Relaxed structures from a DFT study of La on Mo's site in free-standing monolayer 2H-MoS2

They can include metastable forms and reference structures, such as a clean host or a free molecule. Learned potentials proposed many of the starting structures, and made any amorphous part.

A slab (LaMo35S72, net moment 1 μB), relaxed in HSE06:
108
Lattice="18.902 0 0 -9.451 16.3696 0 0 0 19" pbc="T T F"
S 9.451 1.83 7.826
S 4.729 4.531 7.849
S 7.877 4.545 7.827
S 11.026 4.545 7.827
S 14.174 4.531 7.849
S -3.16 7.297 7.808
S 0 7.312 7.81
S 3.161 7.296 7.808
S 6.311 7.268 7.821
S 9.451 7.271 7.825
S 12.591 7.268 7.821
S -4.716 9.99 7.809
S -1.572 10.011 7.793
S 1.572 10.011 7.793
S 4.716 9.989 7.809
S 7.889 10.006 7.848
S 11.013 10.006 7.848
S -3.126 12.72 7.815
S 0 12.732 7.796
S 3.126 12.72 7.814
S -1.558 15.462 7.816
S 1.557 15.462 7.815
S 6.288 1.827 7.852
S 12.614 1.827 7.852
S -1.592 4.631 7.862
S 1.592 4.631 7.862
S -6.249 12.682 7.872
S 6.249 12.681 7.872
S -4.655 15.437 7.87
S 4.655 15.437 7.869
S 3.1 1.795 7.964
S 15.802 1.794 7.964
S 0.001 2.038 7.977
S 9.451 12.777 7.963
S -7.707 15.361 7.989
S 7.707 15.36 7.989
Mo 0 10.916 9.346
Mo 9.451 0.001 9.367
Mo 4.731 2.732 9.426
Mo 7.88 2.733 9.382
Mo 11.022 2.733 9.381
Mo 14.171 2.731 9.425
Mo -3.178 5.52 9.387
Mo 3.178 5.519 9.388
Mo 6.308 5.458 9.378
Mo 9.451 5.455 9.374
Mo 12.595 5.458 9.378
Mo 0 5.552 9.403
Mo -4.726 8.186 9.361
Mo -1.578 8.215 9.356
Mo 1.578 8.215 9.356
Mo 4.726 8.186 9.361
Mo 7.878 8.175 9.377
Mo 11.024 8.175 9.377
Mo -6.264 10.858 9.389
Mo -3.13 10.901 9.358
Mo 3.13 10.901 9.358
Mo 6.264 10.857 9.389
Mo 9.451 10.9 9.424
Mo -4.651 13.598 9.409
Mo -1.553 13.632 9.361
Mo 1.553 13.631 9.361
Mo 4.651 13.598 9.408
Mo -3.09 16.365 9.395
Mo 3.089 16.365 9.394
Mo -1.6 2.926 9.492
Mo 1.6 2.926 9.492
Mo -7.74 13.53 9.5
Mo 7.74 13.53 9.499
Mo -6.138 16.295 9.495
Mo 6.137 16.294 9.494
La 0 0.025 9.897
S 6.33 1.824 10.948
S 9.451 1.819 10.924
S 12.572 1.824 10.947
S 4.744 4.574 10.943
S 7.883 4.552 10.926
S 11.02 4.552 10.926
S 14.159 4.573 10.943
S -3.16 7.33 10.921
S 3.16 7.33 10.921
S 6.301 7.275 10.919
S 9.451 7.265 10.924
S 12.602 7.275 10.919
S 0 7.361 10.927
S -4.686 9.971 10.923
S -1.562 10.014 10.907
S 1.562 10.014 10.907
S 4.687 9.971 10.923
S 7.862 9.969 10.944
S 11.04 9.969 10.943
S -3.083 12.692 10.932
S 0 12.717 10.91
S 3.083 12.692 10.931
S -1.529 15.443 10.928
S 1.529 15.443 10.927
S 3.153 1.829 10.99
S 15.749 1.828 10.989
S -1.621 4.746 10.984
S 1.621 4.746 10.984
S -6.164 12.597 10.983
S 6.164 12.596 10.983
S 9.451 12.702 10.997
S -4.548 15.405 10.989
S 4.547 15.405 10.988
S 0 2.356 11.205
S -7.444 15.199 11.207
S 7.444 15.199 11.206

A slab (LaMo35S72, net moment 3 μB), relaxed in HSE06:
108
Lattice="18.902 0 0 -9.451 16.3696 0 0 0 19" pbc="T T F"
S 0 2.331 7.79
S -7.433 15.205 7.79
S 7.431 15.202 7.789
S 3.157 1.823 8.019
S 15.746 1.822 8.019
S -1.617 4.73 8.022
S 1.618 4.729 8.022
S -6.164 12.605 8.022
S 6.164 12.603 8.021
S 9.451 12.724 8.018
S -4.547 15.406 8.022
S 4.546 15.405 8.021
S 6.331 1.823 8.063
S 9.451 1.819 8.085
S 12.572 1.823 8.062
S 4.744 4.571 8.063
S 7.884 4.551 8.081
S 11.019 4.551 8.081
S 14.159 4.571 8.063
S -3.158 7.324 8.084
S 3.159 7.323 8.084
S 6.301 7.275 8.086
S 9.452 7.267 8.081
S 12.602 7.276 8.086
S 0 7.354 8.078
S -4.688 9.972 8.083
S -1.562 10.011 8.098
S 1.562 10.011 8.098
S 4.688 9.971 8.083
S 7.865 9.975 8.062
S 11.038 9.976 8.063
S -3.083 12.693 8.078
S 0 12.716 8.098
S 3.082 12.692 8.077
S -1.529 15.443 8.083
S 1.529 15.443 8.083
La 18.899 0 9.117
Mo -1.597 2.911 9.516
Mo 1.597 2.911 9.516
Mo -7.729 13.531 9.516
Mo 7.728 13.531 9.515
Mo -6.132 16.298 9.516
Mo 6.131 16.295 9.515
Mo 9.451 0 9.643
Mo 4.733 2.732 9.584
Mo 7.881 2.733 9.628
Mo 11.022 2.733 9.627
Mo 14.17 2.732 9.583
Mo -3.175 5.512 9.617
Mo 0 5.542 9.602
Mo 3.176 5.511 9.618
Mo 6.308 5.458 9.628
Mo 9.452 5.456 9.632
Mo 12.595 5.458 9.627
Mo -4.726 8.185 9.643
Mo -1.577 8.21 9.648
Mo 1.578 8.21 9.649
Mo 4.726 8.184 9.643
Mo 7.878 8.178 9.627
Mo 11.025 8.178 9.627
Mo -6.265 10.864 9.617
Mo -3.13 10.899 9.648
Mo 3.13 10.898 9.648
Mo 6.266 10.863 9.617
Mo 9.451 10.905 9.583
Mo -4.652 13.599 9.602
Mo -1.553 13.631 9.648
Mo 1.552 13.63 9.648
Mo 4.651 13.598 9.601
Mo -3.09 16.364 9.617
Mo 3.089 16.364 9.617
Mo 0 10.913 9.66
S 3.104 1.792 11.047
S 15.799 1.791 11.045
S 0 2.016 11.036
S 9.45 12.786 11.046
S -7.706 15.363 11.035
S 7.704 15.36 11.036
S -1.589 4.619 11.144
S 1.59 4.619 11.144
S -6.246 12.684 11.143
S 6.245 12.683 11.143
S -4.656 15.437 11.143
S 4.655 15.436 11.143
S 6.289 1.829 11.158
S 9.451 1.83 11.184
S 12.613 1.828 11.157
S 4.729 4.532 11.158
S 7.878 4.548 11.18
S 11.026 4.547 11.179
S 14.174 4.532 11.157
S -3.159 7.291 11.195
S 0 7.305 11.194
S 3.16 7.291 11.195
S 6.312 7.269 11.184
S 9.452 7.274 11.179
S 12.592 7.27 11.184
S -4.716 9.988 11.195
S -1.571 10.006 11.211
S 1.572 10.006 11.211
S 4.717 9.988 11.195
S 7.89 10.009 11.157
S 11.012 10.009 11.157
S -3.125 12.718 11.193
S 0 12.728 11.211
S 3.125 12.717 11.193
S -1.557 15.46 11.195
S 1.557 15.46 11.195

A slab (LaMo35S72, net moment 1 μB), relaxed in HSE06:
108
Lattice="18.902 0 0 -9.451 16.3696 0 0 0 19" pbc="T T F"
S -0.001 2.362 7.787
S -7.437 15.193 7.785
S 7.436 15.191 7.785
S 3.153 1.828 8.008
S 15.746 1.828 8.007
S -1.623 4.748 8.018
S 1.621 4.747 8.018
S -6.162 12.591 8.018
S 6.16 12.591 8.018
S 9.45 12.699 8.001
S -4.545 15.402 8.013
S 4.542 15.402 8.012
S 6.331 1.822 8.056
S 9.45 1.817 8.083
S 12.569 1.822 8.056
S 4.744 4.573 8.061
S 7.883 4.551 8.081
S 11.018 4.551 8.081
S 14.156 4.573 8.062
S -3.16 7.329 8.086
S 3.159 7.329 8.086
S 6.299 7.273 8.088
S 9.45 7.263 8.083
S 12.601 7.274 8.089
S -0.001 7.361 8.081
S -4.686 9.968 8.084
S -1.562 10.012 8.102
S 1.56 10.012 8.101
S 4.684 9.968 8.083
S 7.861 9.965 8.061
S 11.04 9.966 8.061
S -3.082 12.689 8.075
S -0.001 12.714 8.098
S 3.08 12.689 8.075
S -1.529 15.44 8.079
S 1.526 15.44 8.079
La -0.001 0.021 9.075
Mo -1.601 2.923 9.504
Mo 1.598 2.923 9.504
Mo -7.741 13.528 9.496
Mo 7.739 13.528 9.496
Mo -6.139 16.293 9.501
Mo 6.136 16.292 9.5
Mo 9.45 -0.001 9.639
Mo 4.73 2.73 9.576
Mo 7.879 2.731 9.625
Mo 11.021 2.731 9.625
Mo 14.17 2.729 9.576
Mo -3.179 5.517 9.618
Mo -0.001 5.549 9.601
Mo 3.177 5.517 9.618
Mo 6.307 5.456 9.629
Mo 9.45 5.453 9.634
Mo 12.594 5.456 9.629
Mo -4.727 8.184 9.647
Mo 4.725 8.184 9.647
Mo 7.877 8.173 9.63
Mo 11.023 8.173 9.63
Mo -6.265 10.856 9.616
Mo 3.13 10.898 9.65
Mo 6.263 10.855 9.615
Mo 9.45 10.898 9.577
Mo -4.653 13.596 9.594
Mo -1.554 13.63 9.646
Mo 1.552 13.63 9.646
Mo 4.651 13.596 9.594
Mo -3.091 16.363 9.61
Mo 3.088 16.363 9.609
Mo -1.579 8.212 9.653
Mo 1.577 8.212 9.653
Mo -3.131 10.899 9.65
Mo -0.001 10.914 9.663
S 3.097 1.791 11.033
S 15.803 1.791 11.033
S -0.001 2.025 11.01
S 9.45 12.779 11.034
S -7.716 15.364 10.999
S 7.714 15.363 10.999
S -1.592 4.623 11.14
S 1.59 4.623 11.14
S -6.254 12.684 11.129
S 6.251 12.683 11.128
S -4.66 15.437 11.132
S 4.658 15.436 11.131
S 6.285 1.825 11.152
S 9.45 1.828 11.18
S 12.615 1.825 11.151
S 4.726 4.527 11.155
S 7.875 4.543 11.18
S 11.025 4.543 11.18
S 14.174 4.527 11.155
S -3.161 7.292 11.199
S -0.001 7.306 11.197
S 3.16 7.292 11.199
S 6.31 7.266 11.186
S 9.45 7.27 11.182
S 12.59 7.266 11.187
S -4.718 9.988 11.198
S -1.573 10.008 11.215
S 1.572 10.008 11.215
S 4.716 9.988 11.198
S 7.889 10.006 11.156
S 11.011 10.006 11.156
S -3.13 12.72 11.191
S -0.001 12.731 11.212
S 3.128 12.72 11.191
S -1.56 15.46 11.191
S 1.558 15.46 11.191

A slab (LaMo35S72, charge +2, net moment 1 μB), relaxed in HSE06:
108
Lattice="18.902 0 0 -9.451 16.3696 0 0 0 19" pbc="T T F"
S -3.163 7.279 7.734
S 0.002 7.292 7.743
S 3.166 7.278 7.737
S 6.319 7.26 7.748
S 12.585 7.26 7.745
S -4.731 9.993 7.734
S -1.576 10.007 7.707
S 1.581 10.007 7.709
S 4.736 9.994 7.737
S -3.146 12.728 7.748
S 0.003 12.736 7.711
S 3.151 12.729 7.75
S -1.57 15.471 7.744
S 1.574 15.471 7.745
S 6.268 1.832 7.8
S 9.451 1.834 7.753
S 12.634 1.832 7.799
S 4.726 4.503 7.8
S 7.875 4.54 7.759
S 11.028 4.54 7.758
S 14.178 4.503 7.797
S -1.577 4.592 7.835
S 1.58 4.594 7.834
S 9.451 7.268 7.755
S 7.902 10.012 7.798
S 11.001 10.012 7.797
S -4.694 15.439 7.838
S 4.7 15.442 7.841
S -6.293 12.716 7.851
S 6.298 12.717 7.854
S 3.059 1.774 7.981
S 15.845 1.777 7.981
S 9.454 12.795 7.98
S 0.002 1.915 8.168
S -7.827 15.437 8.176
S 7.835 15.441 8.178
Mo 6.351 0.001 9.339
Mo 9.453 0.006 9.292
Mo 12.553 0.003 9.339
Mo 7.88 2.729 9.319
Mo 11.023 2.73 9.318
Mo -3.18 5.509 9.331
Mo 3.182 5.507 9.334
Mo 6.307 5.453 9.315
Mo 9.452 5.45 9.305
Mo 12.596 5.454 9.313
Mo -1.579 8.213 9.276
Mo 1.583 8.213 9.277
Mo 4.735 8.181 9.285
Mo 7.88 8.167 9.314
Mo 11.025 8.167 9.312
Mo 14.17 8.181 9.282
Mo -3.133 10.897 9.277
Mo 0.002 10.915 9.258
Mo 3.137 10.898 9.28
Mo 6.274 10.857 9.337
Mo 12.632 10.856 9.333
Mo -1.553 13.632 9.281
Mo 1.557 13.632 9.282
Mo 4.726 2.721 9.399
Mo 14.175 2.722 9.398
Mo 0.001 5.55 9.367
Mo 9.452 10.89 9.4
Mo -4.657 13.598 9.37
Mo 4.661 13.6 9.373
Mo -1.596 2.955 9.529
Mo 1.594 2.957 9.525
Mo -7.748 13.511 9.544
Mo 7.754 13.516 9.543
Mo -6.119 16.266 9.516
Mo 6.127 16.271 9.519
La 0.009 0.022 10.402
S -3.166 7.34 10.846
S 3.167 7.339 10.849
S -4.678 9.959 10.849
S -1.559 10.015 10.823
S 1.562 10.015 10.824
S 0.002 12.713 10.827
S 6.343 1.824 10.902
S 9.452 1.815 10.859
S 12.559 1.825 10.902
S 4.755 4.576 10.896
S 7.888 4.551 10.862
S 11.017 4.552 10.86
S 14.148 4.578 10.893
S 6.3 7.271 10.854
S 9.453 7.254 10.86
S 12.605 7.272 10.851
S 0.001 7.387 10.859
S 7.855 9.944 10.898
S 11.051 9.944 10.895
S 4.682 9.961 10.852
S -3.064 12.678 10.862
S 3.069 12.68 10.864
S -1.519 15.44 10.853
S 1.522 15.441 10.854
S 3.137 1.818 11.01
S 15.758 1.826 11.011
S -1.642 4.809 10.965
S 1.641 4.806 10.967
S -6.133 12.553 10.964
S 6.14 12.558 10.967
S 9.455 12.658 11.033
S -4.493 15.387 10.967
S 4.498 15.391 10.968
S -0.003 2.519 11.293
S -7.309 15.12 11.292
S 7.319 15.13 11.291

A slab (LaMo35S72, charge -1, net moment 2 μB), relaxed in r2SCAN+rVV10:
108
Lattice="19.0338 0 0 -9.5169 16.4837 0 0 0 19" pbc="T T F"
S 6.345 1.833 7.944
S 9.516 1.835 7.942
S 12.681 1.836 7.943
S -0.007 2.197 7.852
S 4.762 4.576 7.944
S 7.931 4.577 7.943
S 11.099 4.579 7.942
S 14.267 4.587 7.945
S -1.618 4.708 7.934
S 1.61 4.717 7.927
S 6.349 7.321 7.942
S 9.517 7.319 7.942
S 12.687 7.322 7.942
S -3.177 7.364 7.933
S 0.002 7.386 7.932
S 3.183 7.362 7.935
S -4.727 10.048 7.932
S -1.57 10.081 7.933
S 1.585 10.083 7.933
S 4.74 10.055 7.934
S 7.931 10.06 7.943
S 11.108 10.059 7.944
S -6.249 12.726 7.933
S 6.272 12.744 7.937
S -3.119 12.79 7.931
S 0.009 12.812 7.933
S 3.14 12.8 7.932
S -7.619 15.378 7.852
S 7.668 15.415 7.873
S -4.626 15.517 7.925
S 4.657 15.539 7.937
S -1.548 15.556 7.934
S 1.564 15.558 7.934
S 3.13 1.806 7.985
S 15.873 1.832 7.973
S 9.524 12.824 7.97
La 0.047 0.026 9.503
Mo 4.753 2.742 9.498
Mo 7.931 2.747 9.498
Mo 11.098 2.751 9.498
Mo 14.269 2.751 9.499
Mo -1.624 2.92 9.5
Mo 1.59 2.945 9.499
Mo 6.346 5.492 9.498
Mo 9.516 5.492 9.498
Mo 12.683 5.496 9.498
Mo -3.197 5.561 9.499
Mo -0.001 5.588 9.499
Mo 3.196 5.553 9.499
Mo -4.753 8.243 9.498
Mo 4.761 8.245 9.498
Mo 7.933 8.232 9.498
Mo 11.104 8.232 9.498
Mo -1.584 8.272 9.498
Mo 1.591 8.272 9.498
Mo -6.297 10.932 9.497
Mo 6.313 10.943 9.498
Mo -3.144 10.973 9.497
Mo 0.007 10.992 9.498
Mo 3.159 10.98 9.498
Mo 9.519 10.977 9.498
Mo -7.803 13.614 9.498
Mo 7.828 13.647 9.499
Mo -4.677 13.686 9.497
Mo -1.556 13.722 9.497
Mo 1.573 13.726 9.498
Mo 4.699 13.7 9.498
Mo -6.17 16.385 9.498
Mo 6.217 16.432 9.499
Mo -3.109 16.472 9.497
Mo 0.006 16.481 9.498
Mo 3.118 16.477 9.498
S 3.13 1.805 11.012
S 15.873 1.832 11.026
S 9.525 12.824 11.026
S 6.345 1.833 11.052
S 9.516 1.834 11.054
S 12.68 1.836 11.054
S -0.007 2.2 11.148
S 4.762 4.576 11.053
S 7.932 4.577 11.054
S 11.099 4.58 11.055
S 14.267 4.587 11.052
S -1.618 4.71 11.064
S 1.611 4.718 11.071
S 6.349 7.321 11.054
S 9.518 7.319 11.054
S 12.687 7.323 11.054
S -3.177 7.364 11.064
S 0.002 7.386 11.065
S 3.183 7.362 11.062
S -4.727 10.048 11.063
S -1.57 10.081 11.063
S 1.585 10.083 11.063
S 4.74 10.056 11.062
S 7.931 10.06 11.053
S 11.108 10.059 11.051
S -6.248 12.725 11.062
S 6.271 12.744 11.059
S -3.119 12.79 11.064
S 0.009 12.812 11.062
S 3.14 12.8 11.064
S -7.615 15.376 11.147
S 7.666 15.413 11.127
S -4.625 15.517 11.07
S 4.656 15.538 11.06
S -1.548 15.556 11.06
S 1.563 15.558 11.062

A slab (LaMo35S72, charge -1), relaxed in r2SCAN+rVV10:
108
Lattice="19.0338 0 0 -9.5169 16.4837 0 0 0 19" pbc="T T F"
S 0.003 2.203 7.885
S -7.606 15.384 7.885
S 7.603 15.378 7.881
S 3.175 1.833 7.988
S 6.363 1.837 7.97
S 9.52 1.836 7.971
S 12.679 1.837 7.97
S 15.874 1.827 7.992
S 4.773 4.592 7.97
S 7.939 4.583 7.97
S 11.102 4.582 7.97
S 14.268 4.589 7.969
S -1.617 4.721 7.957
S 1.625 4.716 7.958
S 6.351 7.326 7.971
S 9.52 7.323 7.97
S 12.689 7.325 7.971
S -3.176 7.366 7.962
S 0.003 7.385 7.961
S 3.182 7.366 7.962
S -4.725 10.049 7.962
S 4.729 10.047 7.962
S -1.573 10.08 7.965
S 1.577 10.08 7.965
S 7.931 10.061 7.97
S 11.109 10.061 7.969
S -6.236 12.722 7.957
S 6.239 12.719 7.956
S -3.118 12.793 7.961
S 0.002 12.809 7.965
S 3.121 12.791 7.96
S 9.52 12.834 7.992
S -4.619 15.532 7.958
S 4.618 15.527 7.956
S -1.546 15.555 7.962
S 1.55 15.555 7.962
Mo 4.769 2.753 9.52
Mo 7.94 2.754 9.527
Mo 11.102 2.753 9.526
Mo 14.274 2.751 9.52
Mo -1.603 2.922 9.512
Mo 1.621 2.913 9.511
Mo 6.356 5.499 9.526
Mo 9.52 5.496 9.527
Mo 12.686 5.498 9.526
Mo -3.197 5.561 9.525
Mo 0.004 5.586 9.523
Mo 3.203 5.562 9.525
Mo -4.753 8.244 9.528
Mo 4.758 8.244 9.529
Mo 7.936 8.237 9.526
Mo 11.104 8.237 9.526
Mo -1.584 8.27 9.529
Mo 1.59 8.27 9.529
Mo -6.299 10.933 9.525
Mo 6.303 10.932 9.525
Mo -3.146 10.976 9.529
Mo 0.002 10.99 9.531
Mo 3.15 10.975 9.529
Mo 9.52 10.986 9.52
Mo -7.786 13.633 9.511
Mo 7.79 13.627 9.511
Mo -4.676 13.693 9.523
Mo -1.559 13.725 9.529
Mo 1.563 13.724 9.529
Mo 4.678 13.69 9.523
Mo -6.183 16.43 9.511
Mo 6.18 16.417 9.511
Mo -3.098 16.475 9.525
Mo 0.002 16.481 9.529
Mo 3.102 16.475 9.525
La 9.514 16.481 9.465
S 3.167 1.828 11.04
S 15.882 1.822 11.036
S 9.52 12.843 11.035
S 6.358 1.837 11.078
S 9.52 1.838 11.084
S 12.685 1.837 11.078
S 0.003 2.166 11.115
S 4.771 4.586 11.078
S 7.938 4.582 11.084
S 11.103 4.582 11.083
S 14.27 4.584 11.078
S -1.614 4.707 11.083
S 1.622 4.701 11.082
S 6.352 7.325 11.084
S 9.52 7.324 11.083
S 12.688 7.325 11.083
S -3.177 7.362 11.094
S 0.003 7.379 11.094
S 3.182 7.362 11.094
S 4.734 10.049 11.094
S -4.729 10.051 11.094
S -1.574 10.079 11.095
S 1.579 10.079 11.096
S 7.934 10.066 11.078
S 11.105 10.066 11.078
S -6.247 12.732 11.084
S 6.25 12.729 11.084
S -3.124 12.796 11.094
S 0.002 12.81 11.096
S 3.127 12.794 11.095
S -7.638 15.402 11.115
S 7.635 15.397 11.119
S -4.634 15.536 11.082
S 4.632 15.531 11.084
S -1.55 15.558 11.094
S 1.553 15.557 11.094

A slab (LaMo35S72, charge -1, net moment 4 μB), relaxed in r2SCAN+rVV10:
108
Lattice="19.0338 0 0 -9.5169 16.4837 0 0 0 19" pbc="T T F"
S 6.349 1.836 7.943
S 9.521 1.838 7.94
S 12.693 1.836 7.943
S 0.004 2.191 7.862
S 4.766 4.578 7.944
S 7.937 4.581 7.941
S 11.105 4.581 7.941
S 14.276 4.578 7.943
S -1.607 4.729 7.919
S 1.615 4.729 7.919
S 6.354 7.324 7.94
S 9.521 7.324 7.941
S 12.689 7.324 7.94
S -3.177 7.363 7.933
S 0.005 7.394 7.928
S 3.186 7.363 7.933
S -4.727 10.048 7.932
S 4.736 10.048 7.933
S -1.571 10.08 7.929
S 1.58 10.08 7.929
S 7.938 10.072 7.943
S 11.104 10.071 7.943
S -6.223 12.725 7.919
S 6.232 12.725 7.919
S -3.109 12.787 7.928
S 0.005 12.809 7.929
S 3.118 12.787 7.928
S -7.615 15.389 7.862
S 7.626 15.39 7.862
S -4.612 15.515 7.918
S 4.622 15.516 7.919
S -1.546 15.558 7.932
S 1.555 15.558 7.932
S 3.13 1.805 7.991
S 15.913 1.805 7.99
S 9.522 12.875 7.99
La 0.006 0.001 9.504
Mo 9.522 0 9.496
Mo 4.759 2.746 9.498
Mo 14.283 2.746 9.497
Mo 7.937 2.751 9.497
Mo 11.106 2.751 9.496
Mo -1.584 2.966 9.498
Mo 1.592 2.966 9.499
Mo 6.352 5.495 9.497
Mo 9.521 5.495 9.496
Mo 12.69 5.495 9.496
Mo -3.19 5.557 9.497
Mo 0.004 5.602 9.497
Mo 3.199 5.557 9.497
Mo -4.753 8.243 9.496
Mo 4.762 8.243 9.496
Mo 7.937 8.24 9.496
Mo 11.106 8.239 9.496
Mo -1.583 8.274 9.496
Mo 1.592 8.274 9.496
Mo -6.298 10.939 9.496
Mo 6.307 10.94 9.497
Mo -3.141 10.972 9.496
Mo 0.005 10.99 9.496
Mo 3.15 10.972 9.496
Mo 9.521 10.994 9.497
Mo -7.738 13.626 9.498
Mo 7.748 13.627 9.498
Mo -4.661 13.683 9.497
Mo -1.553 13.722 9.496
Mo 1.562 13.723 9.496
Mo 4.67 13.684 9.497
Mo -6.149 16.376 9.499
Mo 6.159 16.377 9.498
Mo -3.103 16.473 9.497
Mo 3.112 16.473 9.496
S 3.13 1.805 11.006
S 15.912 1.806 11.006
S 9.521 12.874 11.006
S 6.35 1.836 11.05
S 9.521 1.838 11.052
S 12.692 1.836 11.05
S 0.004 2.195 11.138
S 4.767 4.578 11.051
S 7.937 4.581 11.052
S 11.105 4.581 11.052
S 14.276 4.578 11.05
S -1.607 4.731 11.076
S 1.616 4.731 11.076
S 6.354 7.324 11.053
S 9.521 7.324 11.052
S 12.689 7.324 11.052
S -3.177 7.364 11.06
S 0.004 7.395 11.065
S 3.186 7.364 11.06
S -4.726 10.048 11.06
S 4.736 10.048 11.06
S -1.57 10.08 11.062
S 1.58 10.08 11.063
S 7.938 10.071 11.05
S 11.105 10.071 11.05
S -6.222 12.723 11.075
S 6.231 12.724 11.075
S -3.108 12.787 11.064
S 0.005 12.809 11.062
S 3.118 12.787 11.064
S -7.611 15.386 11.138
S 7.621 15.387 11.138
S -4.61 15.514 11.076
S 4.62 15.515 11.075
S -1.545 15.558 11.06
S 1.555 15.558 11.06

A slab (LaMo35S72, charge -1, net moment 2 μB), relaxed in HSE06:
108
Lattice="18.902 0 0 -9.451 16.3696 0 0 0 19" pbc="T T F"
S 0 2.207 7.853
S -1.603 4.692 7.945
S 1.605 4.692 7.945
S -7.58 15.287 7.867
S 7.581 15.287 7.868
S -4.603 15.416 7.948
S 4.603 15.415 7.948
S 3.122 1.803 7.997
S 6.307 1.822 7.963
S 9.452 1.821 7.964
S 12.596 1.822 7.963
S 15.781 1.803 7.998
S 7.879 4.546 7.964
S 11.024 4.546 7.964
S 4.732 4.55 7.963
S 14.171 4.55 7.964
S -3.158 7.316 7.956
S 0 7.341 7.952
S 3.159 7.316 7.956
S 6.303 7.27 7.964
S 9.452 7.265 7.963
S 12.6 7.27 7.964
S -4.701 9.984 7.954
S -1.566 10.014 7.956
S 1.567 10.014 7.956
S 4.701 9.984 7.954
S 7.87 9.983 7.964
S 11.033 9.983 7.964
S -6.226 12.649 7.955
S 6.226 12.648 7.955
S -3.109 12.705 7.953
S 0 12.723 7.956
S 3.109 12.705 7.953
S 9.451 12.713 7.98
S -1.544 15.449 7.956
S 1.544 15.448 7.956
La 0.001 0.027 9.489
Mo 4.727 2.728 9.508
Mo 7.879 2.729 9.511
Mo 11.024 2.729 9.511
Mo 14.176 2.727 9.508
Mo -1.592 2.927 9.504
Mo 1.593 2.927 9.504
Mo -3.175 5.521 9.51
Mo 3.176 5.521 9.51
Mo 6.304 5.455 9.511
Mo 9.452 5.452 9.512
Mo 12.599 5.455 9.511
Mo 0.001 5.557 9.509
Mo -4.724 8.189 9.512
Mo -1.576 8.217 9.512
Mo 1.577 8.217 9.512
Mo 4.725 8.189 9.512
Mo 7.877 8.17 9.511
Mo 11.026 8.171 9.511
Mo -6.26 10.862 9.51
Mo -3.131 10.901 9.512
Mo 0 10.917 9.513
Mo 3.131 10.901 9.512
Mo 6.261 10.862 9.51
Mo 9.451 10.891 9.508
Mo -7.787 13.528 9.504
Mo 7.787 13.528 9.504
Mo -4.658 13.599 9.509
Mo -1.555 13.629 9.512
Mo 1.555 13.629 9.512
Mo 4.658 13.598 9.509
Mo -6.147 16.282 9.504
Mo 6.147 16.281 9.504
Mo -3.092 16.361 9.51
Mo 0 16.367 9.512
Mo 3.092 16.36 9.51
S 3.119 1.801 11.012
S 15.784 1.801 11.012
S 9.451 12.717 11.03
S 6.304 1.822 11.057
S 9.451 1.821 11.059
S 12.599 1.821 11.057
S 0 2.194 11.147
S 4.731 4.548 11.056
S 7.878 4.546 11.059
S 11.025 4.546 11.059
S 14.172 4.548 11.056
S -1.602 4.686 11.071
S 1.603 4.686 11.071
S -3.158 7.314 11.068
S 0 7.338 11.071
S 3.159 7.314 11.068
S 6.303 7.27 11.059
S 9.452 7.266 11.06
S 12.6 7.27 11.059
S -4.703 9.985 11.069
S -1.567 10.014 11.07
S 1.568 10.014 11.07
S 4.703 9.985 11.069
S 7.871 9.985 11.055
S 11.031 9.986 11.055
S -6.23 12.653 11.06
S -3.112 12.707 11.069
S 0 12.724 11.069
S 3.112 12.707 11.069
S 6.23 12.653 11.06
S -7.591 15.293 11.132
S 7.591 15.293 11.131
S -4.609 15.417 11.067
S -1.546 15.45 11.067
S 1.546 15.45 11.067
S 4.609 15.416 11.067
